Relaxed surfaces of ScHf2NbCo8 (R3m)

Miller indices refer to the conventional cell with roughly a = 4.8 Å, c = 23.3 Å. A slab's termination, or an adsorbate's site, needn't be the most stable one. Unless it was free, the lattice is the bulk crystal's, which may come from another functional.

A (0001) slab (32 Co, 8 Hf, 4 Nb and 4 Sc atoms), relaxed in PBEsol with the first 22 atoms held:
48
Lattice="4.7565 0 0 0 8.2385 0 0 0 30.5553" pbc="T T F"
Co 0 0 11.876
Co 2.378 4.119 11.876
Nb 0 2.746 12.403
Nb 2.378 6.865 12.403
Co 1.202 0.694 13.795
Co 3.555 0.694 13.795
Co 2.378 2.731 13.795
Co 1.176 4.813 13.795
Co 3.58 4.813 13.795
Co 0 6.851 13.795
Sc 0 2.746 15.278
Sc 2.378 6.865 15.278
Co 2.378 1.373 15.764
Co 0 5.492 15.764
Hf 0 0 16.227
Hf 2.378 4.119 16.227
Co 2.378 0.005 17.745
Co 1.193 2.057 17.745
Co 3.563 2.057 17.745
Co 0 4.124 17.745
Co 1.185 6.176 17.745
Co 3.572 6.176 17.745
Sc 0 8.223 7.492
Co 0 2.542 8.033
Co 2.378 7.087 8.038
Hf 2.378 1.598 8.469
Hf 0 5.324 8.499
Co 2.378 5.495 9.912
Co 0 1.384 10
Co 1.172 3.447 9.991
Co 3.585 3.447 9.991
Co 1.19 7.535 9.956
Co 3.567 7.535 9.956
Hf 2.378 1.356 11.395
Hf 0 5.51 11.407
Hf 2.378 4.19 19.189
Hf 0 8.181 19.181
Co 0 2.709 19.641
Co 2.378 6.888 19.653
Nb 2.378 1.391 20.12
Nb 0 5.498 20.48
Co 1.214 3.413 21.475
Co 3.543 3.413 21.475
Co 2.378 5.475 21.483
Co 1.182 7.61 21.497
Co 3.574 7.61 21.497
Co 0 1.372 21.557
Sc 2.378 1.396 22.897

A (0001) slab (16 Co, 4 Hf, 2 Nb and 2 Sc atoms), relaxed in PBEsol with the first 8 atoms held:
24
Lattice="4.7565 0 0 -2.3782 4.1192 0 0 0 29.073" pbc="T T F"
Co 0 0 11.876
Nb 0 2.746 12.403
Co 1.202 0.694 13.795
Co 3.555 0.694 13.795
Co 2.378 2.731 13.795
Sc 0 2.746 15.278
Co 2.378 1.373 15.764
Hf 0 0 16.227
Sc 0 0 7.365
Co 0 2.746 7.996
Hf 2.378 1.373 8.568
Co 0 1.375 9.946
Co -1.187 3.432 9.946
Co 1.187 3.432 9.946
Hf 2.378 1.373 11.449
Co 2.378 0.021 17.747
Co 1.207 2.049 17.747
Co 3.549 2.049 17.747
Hf 0 0 19.189
Co 0 2.746 19.612
Nb 2.378 1.373 20.373
Co 0 1.361 21.457
Co -1.199 3.439 21.457
Co 1.199 3.439 21.457

A (10-11) slab (48 Co, 12 Hf, 6 Nb and 6 Sc atoms), relaxed in PBEsol with the first 26 atoms held:
72
Lattice="4.7565 0 0 0 15.7959 0 0 0 27.1695" pbc="T T F"
Co 2.378 5.039 11.557
Co 0 12.937 11.557
Sc 2.378 0.73 12.317
Sc 0 8.628 12.317
Co 1.185 3.279 12.567
Co 3.572 3.279 12.567
Co 2.378 7.171 12.59
Co 1.193 11.177 12.567
Co 3.563 11.177 12.567
Co 0 15.069 12.59
Nb 0 5.797 12.817
Nb 2.378 13.695 12.817
Co 0 1.447 13.585
Co 2.378 9.345 13.585
Hf 2.378 5.052 14.343
Hf 0 12.95 14.343
Co 0 3.636 14.588
Co 1.202 7.525 14.596
Co 3.555 7.525 14.596
Co 2.378 11.534 14.588
Co 1.176 15.423 14.596
Co 3.58 15.423 14.596
Hf 2.378 2.142 14.857
Hf 0 10.04 14.857
Co 0 5.755 15.613
Co 2.378 13.653 15.613
Co 0 4.353 7.846
Sc 0 0.171 8.08
Sc 2.378 7.966 8.089
Co 1.185 2.555 8.624
Co 3.571 2.555 8.624
Co 0 6.446 8.565
Co 1.227 10.547 8.644
Co 3.529 10.547 8.644
Co 2.378 14.116 8.597
Nb 2.378 5.049 8.834
Nb 0 13.018 8.949
Co 2.378 0.646 9.419
Co 0 8.677 9.436
Hf 0 4.325 10.345
Hf 2.378 12.201 10.337
Co 1.191 6.834 10.484
Co 3.566 6.834 10.484
Co 1.191 14.731 10.513
Co 3.566 14.731 10.513
Co 2.378 2.874 10.559
Co 0 10.778 10.587
Hf 2.378 9.28 10.749
Hf 0 1.385 10.76
Sc 0 1.437 16.354
Sc 2.378 9.348 16.356
Co 2.378 0.01 16.625
Co 1.178 3.971 16.635
Co 3.579 3.971 16.635
Co 0 7.892 16.59
Co 1.198 11.868 16.676
Co 3.558 11.868 16.676
Nb 2.378 6.509 16.85
Nb 0 14.379 16.842
Co 0 10.011 17.706
Co 2.378 2.272 17.754
Hf 0 5.806 18.406
Hf 2.378 13.726 18.439
Co 1.171 0.412 18.533
Co 3.585 0.412 18.533
Co 1.242 8.186 18.506
Co 3.515 8.186 18.506
Co 2.378 4.615 18.555
Co 0 12.25 18.633
Hf 0 2.803 18.868
Hf 2.378 10.729 18.87
Co 0 14.375 19.305

A (01-12) slab (24 Co, 6 Hf, 3 Nb and 3 Sc atoms), relaxed in PBEsol with the first 12 atoms held:
36
Lattice="4.7565 0 0 0 8.2482 0 0 0 25.2162" pbc="T T F"
Co 1.185 0.739 11.414
Co 3.572 0.739 11.414
Co 2.378 2.768 11.4
Co 1.176 4.809 11.384
Co 3.58 4.809 11.384
Co 0 6.891 11.399
Hf 2.378 6.87 12.848
Nb 0 2.808 12.87
Co 0 0.056 13.349
Co 2.378 4.116 13.347
Hf 2.378 1.409 13.832
Sc 0 5.518 13.827
Co 2.378 0.016 7.632
Co 1.202 2.128 7.646
Co 3.555 2.128 7.646
Co 0 4.134 7.643
Co 1.214 6.165 7.628
Co 3.543 6.165 7.628
Hf 0 0.005 8.787
Nb 2.378 4.168 8.751
Co 2.378 1.405 9.504
Co 0 5.512 9.501
Hf 0 2.789 9.938
Sc 2.378 6.881 9.921
Co 0 1.406 15.286
Co 1.202 3.45 15.318
Co 3.555 3.45 15.318
Co 1.193 7.598 15.31
Co 3.563 7.598 15.31
Co 2.378 5.512 15.366
Nb 2.378 1.438 16.592
Hf 0 5.488 16.676
Co 0 2.726 17.263
Co 2.378 6.992 17.258
Hf 0 0.126 17.637
Sc 2.378 4.028 17.889

A (01-15) slab (32 Co, 8 Hf, 4 Nb and 4 Sc atoms), relaxed in PBEsol with the first 18 atoms held:
48
Lattice="4.7565 0 0 2.3782 10.3743 0 0 0 27.1605" pbc="T T F"
Nb 2.378 2.778 11.774
Co 2.378 7.114 11.939
Hf 4.756 1.12 12.143
Co 4.756 3.812 12.707
Co 3.563 9.053 12.738
Co 5.95 9.053 12.738
Hf 4.756 6.553 13.275
Co 2.378 0.565 13.484
Sc 2.378 4.933 13.676
Co 1.176 2.463 14.234
Co 3.58 2.463 14.234
Co 2.378 7.694 14.276
Nb 4.756 0.052 14.862
Co 4.756 4.388 15.027
Hf 4.756 8.768 15.231
Co 2.378 1.086 15.795
Co 3.572 6.327 15.826
Co 5.941 6.327 15.826
Sc 4.756 0.214 7.615
Co 4.756 3.127 8.226
Co 3.567 7.979 8.282
Co 5.946 7.979 8.282
Nb 4.756 5.499 8.881
Co 4.756 9.844 8.908
Hf 2.378 3.674 8.954
Co 2.378 6.431 9.516
Co 1.176 1.387 9.618
Co 3.581 1.387 9.618
Hf 2.378 9.288 10.194
Co 4.756 3.244 10.473
Sc 4.756 7.664 10.614
Co 1.211 5.166 11.148
Co 3.545 5.166 11.148
Co 2.378 0.081 11.182
Hf 2.378 3.858 16.357
Co 2.378 8.238 16.536
Sc 4.756 2.236 16.728
Co 4.756 4.948 17.307
Co 3.574 10.118 17.367
Co 5.939 10.118 17.367
Nb 4.756 7.781 17.953
Co 2.378 1.696 18.112
Hf 2.378 6.004 18.401
Co 1.171 3.571 18.781
Co 3.586 3.571 18.781
Co 2.378 8.557 18.817
Hf 4.756 0.978 19.256
Co 4.756 5.838 19.411

A (10-14) slab (32 Co, 8 Hf, 4 Nb and 4 Sc atoms), relaxed in PBEsol with the first 22 atoms held:
48
Lattice="4.7565 0 0 0 9.5214 0 0 0 28.4504" pbc="T T F"
Co 0 1.185 11.732
Co 0 3.576 11.706
Co 0 5.984 11.681
Co 0 8.338 11.705
Nb 2.378 0.039 12.523
Hf 2.378 4.747 12.561
Co 1.176 2.36 13.396
Co 3.58 2.36 13.396
Co 1.193 7.177 13.369
Co 3.563 7.177 13.369
Hf 0 0.015 14.221
Sc 0 4.764 14.23
Co 2.378 8.36 15.046
Co 2.378 1.193 15.07
Co 2.378 3.561 15.097
Co 2.378 5.953 15.071
Nb 0 2.416 15.888
Hf 0 7.123 15.925
Co 1.185 0.031 16.734
Co 3.572 0.031 16.734
Co 1.202 4.737 16.761
Co 3.555 4.737 16.761
Sc 0 9.423 7.592
Co 2.378 1.242 8.422
Co 2.378 8.307 8.421
Co 2.378 3.533 8.487
Co 2.378 6.035 8.508
Hf 0 2.52 9.178
Nb 0 6.976 9.232
Co 1.186 4.785 10.019
Co 3.57 4.785 10.019
Co 1.181 9.514 10
Co 3.576 9.514 10
Sc 2.378 2.369 10.849
Hf 2.378 7.186 10.858
Hf 2.378 2.322 17.585
Sc 2.378 7.211 17.611
Co 0 3.56 18.353
Co 0 5.918 18.395
Co 0 1.182 18.537
Co 0 8.336 18.548
Nb 2.378 4.781 19.107
Hf 2.378 9.517 19.424
Co 1.246 2.579 20.007
Co 3.511 2.579 20.007
Co 1.239 6.95 20.023
Co 3.517 6.95 20.023
Hf 0 4.755 20.809

A (1 0 -1 10) slab (48 Co, 12 Hf, 6 Nb and 6 Sc atoms), relaxed in PBEsol with the first 24 atoms held:
72
Lattice="4.7565 0 0 0 15.7806 0 0 0 26.4746" pbc="T T F"
Co 0 5.761 11.623
Co 2.378 13.664 11.56
Hf 2.378 2.18 12.343
Sc 0 10.063 12.356
Co 0 3.607 12.609
Co 1.176 7.534 12.627
Co 3.58 7.534 12.627
Co 2.378 11.497 12.61
Co 1.185 15.463 12.579
Co 3.572 15.463 12.579
Nb 2.378 5.062 12.827
Hf 0 12.92 12.884
Co 0 1.468 13.591
Co 2.378 9.345 13.653
Hf 0 5.764 14.373
Sc 2.378 13.647 14.386
Co 1.193 3.266 14.609
Co 3.563 3.266 14.609
Co 2.378 7.192 14.639
Co 0 15.081 14.64
Co 1.202 11.118 14.657
Co 3.555 11.118 14.657
Hf 2.378 0.724 14.914
Nb 0 8.646 14.857
Co 2.378 6.475 7.813
Co 0 14.347 7.83
Sc 0 2.739 8.138
Hf 2.378 10.745 8.265
Co 2.378 4.398 8.627
Co 0 12.264 8.575
Co 1.171 0.349 8.68
Co 3.586 0.349 8.68
Co 1.212 8.294 8.66
Co 3.545 8.294 8.66
Hf 0 5.799 8.811
Nb 2.378 13.686 8.806
Co 2.378 2.191 9.536
Co 0 10.094 9.485
Hf 0 14.377 10.35
Sc 2.378 6.475 10.351
Co 1.209 11.871 10.507
Co 3.548 11.871 10.507
Co 2.378 0.042 10.608
Co 1.183 3.943 10.559
Co 3.574 3.943 10.559
Co 0 7.912 10.608
Nb 0 1.519 10.772
Hf 2.378 9.35 10.857
Co 2.378 5.044 15.681
Co 0 12.91 15.738
Sc 0 1.511 16.384
Hf 2.378 9.362 16.38
Co 0 10.732 16.623
Co 2.378 2.875 16.658
Co 1.197 6.871 16.67
Co 3.56 6.871 16.67
Co 1.173 14.716 16.682
Co 3.584 14.716 16.682
Nb 2.378 12.245 16.898
Hf 0 4.359 16.964
Co 2.378 0.657 17.836
Co 0 8.641 17.769
Co 1.246 10.501 18.545
Co 3.51 10.501 18.545
Hf 0 12.847 18.537
Co 1.145 2.47 18.574
Co 3.612 2.47 18.574
Co 0 6.356 18.643
Co 2.378 14.101 18.626
Nb 0 15.748 18.682
Sc 2.378 4.857 18.766
Hf 2.378 7.898 18.857

A (11-26) slab (48 Co, 12 Hf, 6 Nb and 6 Sc atoms), relaxed in PBEsol with the first 24 atoms held:
72
Lattice="8.2385 0 0 2.7462 9.1168 0 0 0 26.4471" pbc="T T F"
Co 6.851 2.901 11.558
Co 8.243 7.511 11.59
Sc 2.746 4.165 12.331
Hf 4.119 8.737 12.339
Co 4.119 0.023 12.585
Co 0.694 2.274 12.583
Co 4.813 2.287 12.561
Co 5.492 4.58 12.585
Co 6.176 6.889 12.608
Co 10.296 6.893 12.6
Hf 8.238 4.975 12.826
Nb 6.865 0.472 12.86
Co 2.731 1.66 13.587
Co 4.124 6.27 13.618
Sc 6.865 2.925 14.36
Hf 8.238 7.496 14.368
Co 0.694 1.046 14.59
Co 4.813 1.033 14.612
Co 1.373 3.339 14.614
Co 2.057 5.648 14.636
Co 6.176 5.652 14.629
Co 2.746 7.899 14.614
Hf 4.119 3.734 14.855
Nb 5.492 8.348 14.889
Co 5.54 0.921 7.816
Co 6.859 5.322 7.81
Sc 2.941 6.639 8.085
Hf 1.406 2.061 8.295
Co 7.523 0.298 8.584
Co 8.857 4.747 8.585
Co 4.81 4.775 8.646
Co 5.524 7.035 8.643
Co 3.461 0.261 8.655
Co 4.098 2.491 8.664
Hf 8.242 7.471 8.749
Nb 6.807 2.955 8.845
Co 2.709 4.154 9.485
Co 4.125 8.752 9.506
Hf 5.5 0.845 10.347
Sc 6.862 5.42 10.331
Co 8.257 1.269 10.538
Co 8.931 3.516 10.518
Co 9.613 5.842 10.494
Co 10.298 8.099 10.513
Co 4.794 3.525 10.593
Co 6.178 8.127 10.588
Nb 2.737 1.709 10.833
Hf 4.081 6.233 10.775
Co 6.862 0.413 15.683
Co 8.255 5.028 15.7
Sc 2.721 1.693 16.375
Hf 4.065 6.271 16.36
Co 2.079 4.393 16.619
Co 6.157 4.407 16.647
Co 6.839 6.662 16.634
Co 3.479 8.909 16.618
Co 5.477 2.084 16.689
Co 7.547 8.943 16.652
Hf 8.197 2.476 16.892
Nb 9.578 7.152 16.942
Co 4.13 3.795 17.783
Co 5.526 8.276 17.781
Co 1.425 0.905 18.53
Co 2.011 3.107 18.546
Hf 8.318 4.994 18.514
Co 3.411 7.641 18.535
Co 6.339 3.162 18.628
Co 2.69 5.484 18.556
Co 7.763 7.584 18.599
Nb 5.523 5.829 18.676
Sc 7.072 0.384 18.775
Hf 4.157 1.254 18.809

A (10-17) slab (32 Co, 8 Hf, 4 Nb and 4 Sc atoms), relaxed in PBEsol with the first 18 atoms held:
48
Lattice="4.7565 0 0 -2.3782 12.3642 0 0 0 24.8677" pbc="T T F"
Nb 0 7.363 10.545
Co 2.378 3.692 10.708
Co -1.202 9.834 10.754
Co 1.202 9.834 10.754
Sc 0 0.009 10.902
Co 2.378 1.382 11.388
Hf 0 2.74 11.891
Co 1.185 5.299 12.008
Co 3.572 5.299 12.008
Co 0 11.452 12.063
Hf 2.378 7.802 12.185
Co 0 9.166 12.682
Nb 2.378 10.565 13.136
Co 1.202 0.672 13.345
Co 3.555 0.672 13.345
Co 0 6.894 13.299
Sc 2.378 3.211 13.493
Co 0 4.584 13.979
Co 0 2.978 7.681
Nb 2.378 3.947 8.167
Sc 0 9.119 8.225
Co 0 0.484 8.298
Co -1.15 6.534 8.292
Co 1.15 6.534 8.292
Co 2.378 10.641 8.89
Hf 0 12.034 9.257
Co 1.184 2.078 9.448
Co 3.573 2.078 9.448
Co 2.378 8.234 9.408
Hf 0 4.611 9.617
Co 2.378 5.984 10.141
Hf 2.378 5.985 14.495
Co 0 2.256 14.624
Co -1.185 8.506 14.653
Co 1.185 8.506 14.653
Hf 0 10.978 14.754
Co 2.378 12.341 15.192
Nb 2.378 1.368 15.627
Co 1.237 3.771 15.918
Co 3.52 3.771 15.918
Co 2.378 10.123 16.035
Sc 0 6.208 16.301
Co 2.378 7.753 16.535
Co 2.378 5.517 16.958
Hf 0 9.175 16.998
Co -1.131 11.889 17.044
Co 1.131 11.889 17.044
Hf 0 1.937 17.225

A (02-21) slab (40 Co, 10 Hf, 5 Nb and 5 Sc atoms), relaxed in PBEsol with the first 24 atoms held:
60
Lattice="4.7565 0 0 -2.3782 15.6158 0 0 0 24.8749" pbc="T T F"
Co 2.378 4.011 10.578
Hf 2.378 8.345 10.96
Co 1.185 2.049 11.096
Co 3.572 2.049 11.096
Co 0 9.857 11.089
Hf 2.378 11.288 11.22
Co 0 0.015 11.603
Nb 0 4.415 11.992
Co 2.378 5.801 12.129
Co -1.202 13.61 12.107
Co 1.202 13.61 12.107
Sc 0 7.278 12.244
Co 0 11.637 12.629
Hf 2.378 0.356 13.012
Co 0 1.868 13.14
Co -1.193 9.676 13.148
Co 1.193 9.676 13.148
Hf 2.378 3.299 13.272
Co 2.378 7.642 13.655
Nb 2.378 12.042 14.043
Co 1.202 5.621 14.158
Co 3.555 5.621 14.158
Co 0 13.427 14.181
Sc 2.378 14.905 14.296
Co 2.378 0.354 7.81
Sc 2.378 7.823 8.047
Co 0 5.93 8.087
Co -1.184 13.956 8.148
Co 1.184 13.956 8.148
Nb 2.378 4.819 8.2
Co 2.378 11.96 8.671
Hf 0 0.625 8.869
Co 2.378 2.272 8.959
Co -1.203 10.002 9.137
Co 1.203 10.002 9.137
Hf 0 3.6 9.224
Co 0 7.98 9.473
Nb 0 12.323 9.685
Co 1.181 6.036 10.077
Co 3.575 6.036 10.077
Co 2.378 13.8 10.114
Sc 0 15.223 10.212
Co 0 3.655 14.689
Hf 0 7.957 15.069
Co 2.378 9.467 15.125
Co 1.187 1.637 15.188
Co 3.57 1.637 15.188
Hf 0 10.962 15.498
Co 0 15.308 15.846
Nb 2.378 4.085 15.935
Co -1.221 13.307 16.125
Co 1.221 13.307 16.125
Co 0 5.421 16.249
Co 2.378 11.279 16.56
Sc 2.378 6.952 16.739
Hf 0 0.016 17.046
Co -1.152 9.222 17.063
Co 1.152 9.222 17.063
Co 2.378 1.841 17.179
Hf 0 3.056 17.256

A (01-18) slab (40 Co, 10 Hf, 5 Nb and 5 Sc atoms), relaxed in PBEsol with the first 16 atoms held:
60
Lattice="4.7565 0 0 0 13.4594 0 0 0 26.9027" pbc="T T F"
Co 2.378 12.623 12.25
Co 0 2.554 12.261
Co 2.378 5.944 12.288
Co 0 9.284 12.262
Hf 2.378 1.701 13.432
Co 1.202 10.96 13.427
Co 3.555 10.96 13.427
Sc 0 0.032 13.451
Co 1.185 4.257 13.483
Co 3.572 4.257 13.483
Hf 0 6.77 13.464
Nb 2.378 8.468 13.485
Co 2.378 5.922 14.642
Co 0 9.261 14.63
Co 2.378 12.651 14.641
Co 0 2.582 14.669
Co 0 9.106 7.696
Co 2.378 13.022 7.736
Sc 0 6.643 8.477
Hf 0 13.374 8.602
Hf 2.378 8.543 8.67
Co 1.187 10.982 8.766
Co 3.569 10.982 8.766
Nb 2.378 1.677 8.918
Co 1.206 4.182 8.893
Co 3.55 4.182 8.893
Co 0 2.437 9.77
Co 2.378 5.974 9.797
Co 0 9.316 9.929
Co 2.378 12.6 9.941
Hf 0 5.124 11.028
Co 1.168 0.839 11.057
Co 3.588 0.839 11.057
Sc 2.378 3.41 11.107
Co 1.19 7.621 11.065
Co 3.567 7.621 11.065
Hf 2.378 10.144 11.106
Nb 0 11.834 11.089
Hf 2.378 3.417 15.819
Co 1.17 7.593 15.837
Co 3.587 7.593 15.837
Sc 2.378 10.176 15.779
Hf 0 11.832 15.814
Co 1.191 0.886 15.863
Co 3.565 0.886 15.863
Nb 0 5.124 15.862
Co 0 2.547 16.965
Co 2.378 12.665 16.98
Co 2.378 5.938 17.117
Co 0 9.261 17.111
Hf 2.378 8.497 18.01
Co 1.205 4.142 18.091
Co 3.551 4.142 18.091
Co 1.198 11.022 18.108
Co 3.559 11.022 18.108
Nb 2.378 1.739 18.192
Sc 0 6.5 18.339
Hf 0 13.434 18.317
Co 0 2.319 19.223
Co 2.378 13.005 19.24

A (11-20) slab (40 Co, 10 Hf, 5 Nb and 5 Sc atoms), relaxed in PBEsol:
60
Lattice="8.2385 0 0 2.7462 7.7777 0 0 0 26.8829" pbc="T T F"
Co 7.678 2.714 7.703
Co 8.706 6.09 7.701
Sc 4.259 0.152 8.468
Hf 1.46 3.922 8.618
Co 6.847 0.504 8.703
Hf 1.222 0.93 8.769
Co 5.538 2.546 8.827
Nb 6.923 4.905 8.83
Co 2.721 6.297 8.84
Co 4.151 4.409 8.923
Co 3.396 2.416 9.782
Co 4.875 6.386 9.777
Co 7.549 2.427 9.937
Co 8.938 6.353 9.925
Co 2.74 0.491 11.029
Hf 5.461 0.948 11.038
Co 1.383 2.462 11.046
Co 8.27 4.382 11.026
Hf 5.495 3.916 11.118
Nb 2.711 4.87 11.071
Co 6.845 6.311 11.054
Sc 10.939 7.757 11.118
Co 3.433 2.473 12.222
Co 4.803 6.306 12.218
Co 7.55 2.482 12.27
Co 8.912 6.293 12.28
Sc 4.113 0.024 13.441
Co 6.853 0.501 13.441
Hf 1.386 0.948 13.441
Co 5.497 2.46 13.441
Hf 9.598 3.882 13.441
Co 4.105 4.387 13.441
Nb 6.901 4.944 13.441
Co 2.725 6.292 13.441
Co 7.55 2.482 14.613
Co 8.912 6.293 14.603
Co 3.433 2.473 14.661
Co 4.803 6.306 14.665
Hf 5.461 0.948 15.845
Co 1.383 2.462 15.836
Hf 5.495 3.916 15.765
Nb 2.711 4.87 15.812
Co 6.845 6.311 15.829
Sc 10.939 7.757 15.764
Co 2.74 0.491 15.854
Co 8.27 4.382 15.857
Co 7.549 2.427 16.945
Co 8.938 6.353 16.958
Co 3.396 2.416 17.1
Co 4.875 6.386 17.106
Co 4.151 4.409 17.96
Co 2.721 6.297 18.043
Hf 1.222 0.93 18.114
Co 5.538 2.546 18.056
Nb 6.923 4.905 18.053
Co 6.847 0.504 18.18
Hf 1.46 3.922 18.265
Sc 4.259 0.152 18.415
Co 7.678 2.714 19.18
Co 8.706 6.09 19.182

A (11-23) slab (40 Co, 10 Hf, 5 Nb and 5 Sc atoms), relaxed in PBEsol with the first 21 atoms held:
60
Lattice="8.2385 0 0 -1.3731 8.1331 0 0 0 26.377" pbc="T T F"
Sc 6.865 6.756 11.333
Co 1.373 7.22 11.475
Hf 4.119 7.663 11.61
Co 0.694 4.994 12.024
Co 4.813 4.987 12.049
Co 1.378 0.982 12.054
Hf 5.492 2.356 12.474
Co 0 2.807 12.612
Nb 2.746 3.311 12.766
Co 3.43 0.635 13.187
Co 7.55 0.633 13.195
Co 6.851 4.643 13.173
Sc 2.746 6.06 13.607
Co 5.492 6.525 13.749
Hf 0 6.968 13.884
Co 5.497 0.287 14.328
Co 0.694 4.291 14.323
Co 4.813 4.299 14.298
Hf 1.373 1.661 14.749
Co 4.119 2.112 14.886
Nb 6.865 2.616 15.041
Co 4.707 5.942 7.61
Hf 5.485 3.564 7.972
Co 0.086 4.079 8.319
Nb 2.8 4.743 8.485
Co 3.233 2.183 8.683
Co 7.594 2.021 8.76
Co 6.855 5.824 8.758
Sc 3.012 7.725 8.776
Co 5.616 7.863 9.211
Hf 1.364 0.165 9.289
Co 0.771 5.801 9.703
Co 5.521 1.683 9.759
Co 4.825 5.691 9.829
Hf 1.368 3.012 10.26
Co 4.151 3.493 10.375
Nb 6.865 3.987 10.502
Co 3.434 1.273 10.888
Co 7.526 1.283 10.934
Co 2.732 5.355 10.933
Co 6.165 8.098 15.447
Co 2.73 3.95 15.469
Co 2.085 8.086 15.477
Sc 6.846 5.37 15.845
Co 1.381 5.847 16.048
Hf 4.084 6.273 16.144
Co 4.82 3.606 16.523
Co 0.005 7.762 16.615
Co 0.732 3.666 16.71
Co 0.012 1.47 17.054
Hf 5.595 0.978 17.16
Nb 2.756 1.817 17.215
Co 6.874 3.333 17.572
Co 6.175 7.278 17.623
Co 2.128 7.366 17.712
Sc 2.808 4.605 18.248
Co 5.499 5.085 18.152
Hf -0.029 5.901 18.301
Co 4.545 2.756 18.607
Co 4.122 6.906 18.604
